Relaxed surfaces of Sr3As4 (Fdd2)

Miller indices refer to the conventional cell with roughly a = 14.8 Å, b = 17.9 Å, c = 6.0 Å. A slab's termination, or an adsorbate's site, needn't be the most stable one. Unless it was free, the lattice is the bulk crystal's, which may come from another functional.

A (101) slab (32 As and 24 Sr atoms), relaxed in r2SCAN+rVV10 with the first 18 atoms held:
56
Lattice="8.0008 0 0 0 17.8547 0 0 0 26.9672" pbc="T T F"
As 2.982 4.424 11.423
As 6.982 8.967 11.423
As 6.939 3.037 11.534
As 2.938 10.354 11.534
As 7.502 13.43 13.243
As 3.502 17.815 13.243
As 3.456 5.89 13.353
As 7.457 7.501 13.353
Sr 0.681 4.464 13.724
Sr 4.682 8.927 13.724
Sr 4.597 2.986 13.855
Sr 0.597 10.405 13.855
Sr 4.653 14.869 13.877
Sr 0.652 16.377 13.877
As 5.866 0.039 14.195
As 1.866 13.352 14.195
As 1.823 1.426 14.305
As 5.823 11.965 14.305
As 1.793 13.446 7.605
As 5.794 17.799 7.605
Sr 6.97 14.861 8.427
Sr 2.969 16.384 8.427
Sr 6.814 2.714 8.468
Sr 2.814 10.677 8.468
As 4.114 13.461 8.628
As 0.113 17.785 8.628
As 4.172 1.369 8.782
As 0.171 12.022 8.782
As 0.621 4.508 10.422
As 4.621 8.883 10.422
As 4.686 14.798 10.68
As 0.685 16.448 10.68
Sr 1.8 1.501 10.965
Sr 5.801 11.89 10.965
Sr 1.863 13.476 10.954
Sr 5.863 17.77 10.954
Sr 5.786 5.972 11.24
Sr 1.786 7.419 11.24
As 6.361 4.514 15.979
As 2.36 8.877 15.979
As 2.354 14.79 16.173
As 6.354 16.455 16.173
Sr 3.621 -0.001 16.443
Sr 7.414 1.508 16.441
Sr 3.413 11.883 16.441
Sr 7.622 13.392 16.443
Sr 3.404 5.846 16.674
Sr 7.404 7.545 16.674
As 0.655 4.306 17.026
As 4.655 9.085 17.026
As 4.773 2.989 17.181
As 0.772 10.402 17.181
As 1.066 5.833 18.873
As 5.066 7.558 18.873
Sr 6.273 4.801 19.145
Sr 2.273 8.59 19.145

A (111) slab (16 As and 12 Sr atoms), relaxed in r2SCAN+rVV10 with the first 13 atoms held:
28
Lattice="8.0008 0 0 1.1156 9.3476 0 0 0 25.4247" pbc="T T F"
As 6.285 2.032 10.762
Sr 1.059 3.655 10.794
Sr 5.144 5.105 11.108
As 7.919 6.578 11.176
As 3.918 8.116 11.653
Sr 0.028 0.02 12.431
Sr 3.943 1.393 12.994
As 2.848 4.464 13.306
As 1.169 2.749 13.886
As 5.213 4.106 14.192
Sr 7.999 5.65 14.338
As 6.848 8.652 14.606
Sr 3.999 7.089 14.785
Sr 6.085 3.214 7.916
As 5.062 6.133 7.896
As 3.431 4.431 8.618
As 7.392 5.84 8.844
Sr 2.244 7.254 9.1
As 7.959 0.963 9.241
Sr 6.24 8.652 9.603
As 2.316 0.738 10.174
As 1.214 8.479 15.674
Sr 6.784 2.008 15.896
As 4.151 0.368 16.215
Sr 2.932 3.488 16.364
As 5.669 4.834 16.496
As 1.655 6.421 16.94
Sr 6.883 7.464 17.547

A (010) slab (16 As and 12 Sr atoms), relaxed in r2SCAN+rVV10:
28
Lattice="5.9751 0 0 -2.9876 7.4221 0 0 0 31.7473" pbc="T T F"
As 4.453 2.476 7.756
Sr 1.45 3.516 7.805
As -0.044 6.147 8.961
As 2.951 1.214 9.241
Sr 5.895 0.084 9.29
As 1.514 4.989 10.552
Sr -1.436 3.729 10.655
Sr 0.111 7.387 12.15
As 0.067 1.306 12.23
Sr 1.439 3.732 13.632
As -1.554 5.006 13.603
As 4.414 2.452 13.683
Sr 0.103 0.051 15.123
As 0.062 6.167 15.065
Sr -1.391 3.762 16.624
As 1.556 2.456 16.682
Sr 2.933 0.021 18.115
As -0.06 1.295 18.144
As 2.921 6.163 18.064
As -1.427 5.017 19.517
Sr 1.605 3.676 19.598
Sr 0.057 0.018 21.092
As 3.008 1.278 21.196
Sr 4.401 3.795 22.457
As 1.457 4.925 22.506
As 1.45 2.436 22.786
Sr -0.044 7.227 23.942
As 2.96 6.187 23.991
